Relaxed crystal structures

Bi2O2S (Pnma), relaxed in r2SCAN+D4:
{"group": "Pnma", "cell": {"a": 23.858, "b": 3.831, "c": 3.874}, "sites": [["Bi", "4c", 0.0532, 0.25, 0.2317], ["Bi", "4c", 0.1968, 0.25, 0.4009], ["O", "4c", 0.0005, 0.25, 0.7539], ["O", "4c", 0.2495, 0.25, 0.8719], ["S", "4c", 0.1247, 0.75, 0.8065]]}

Bi2O3 (Pnma), relaxed in r2SCAN+D4:
{"group": "Pnma", "cell": {"a": 9.752, "b": 3.486, "c": 9.505}, "sites": [["Bi", "4c", 0.0008, 0.25, 0.1771], ["Bi", "4c", 0.3386, 0.25, 0.9742], ["O", "4c", 0.0446, 0.25, 0.6062], ["O", "4c", 0.1789, 0.25, 0.3182], ["O", "4c", 0.4058, 0.25, 0.5755]]}

Bi2ONF (Pnma), relaxed in r2SCAN+D4:
{"group": "Pnma", "cell": {"a": 11.243, "b": 4.06, "c": 7.505}, "sites": [["Bi", "4c", 0.1014, 0.75, 0.1236], ["Bi", "4c", 0.1087, 0.75, 0.6259], ["N", "4c", 0.0007, 0.25, 0.1319], ["O", "4c", -0.0199, 0.75, 0.3843], ["F", "4c", 0.237, 0.25, 0.3723]]}

BiN (P4/nmm), relaxed in r2SCAN+D4:
{"group": "P4/nmm", "origin": 2, "cell": {"a": 4.006, "c": 4.894}, "sites": [["Bi", "2c", 0.25, 0.25, 0.2233], ["N", "2a", 0.75, 0.25, 0]]}

BiIrOS2 (Pnma), relaxed in r2SCAN+D4:
{"group": "Pnma", "cell": {"a": 8.724, "b": 3.603, "c": 11.127}, "sites": [["Ir", "4c", 0.1666, 0.25, 0.9691], ["Bi", "4c", 0.4886, 0.75, 0.1447], ["O", "4c", 0.395, 0.25, 0.0358], ["S", "4c", 0.2404, 0.75, 0.8337], ["S", "4c", 0.0877, 0.75, 0.0899]]}

Bi2O3 (Pnma), relaxed in r2SCAN+D4:
{"group": "Pnma", "cell": {"a": 11.284, "b": 4.202, "c": 7.051}, "sites": [["Bi", "4c", 0.1024, 0.75, 0.1353], ["Bi", "4c", 0.1249, 0.75, 0.64], ["O", "4c", 0.0176, 0.25, 0.1167], ["O", "4c", -0.0543, 0.75, 0.3259], ["O", "4c", 0.2639, 0.25, 0.3737]]}

Bi2O3 (Pnma), relaxed in r2SCAN+D4:
{"group": "Pnma", "cell": {"a": 14.609, "b": 4.184, "c": 5.525}, "sites": [["Bi", "4c", 0.0567, 0.25, 0.2789], ["Bi", "4c", 0.3021, 0.25, 0.2543], ["O", "4c", 0.0444, 0.75, 0.4133], ["O", "4c", 0.176, 0.25, 0.4946], ["O", "4c", 0.1949, 0.25, 0.0001]]}
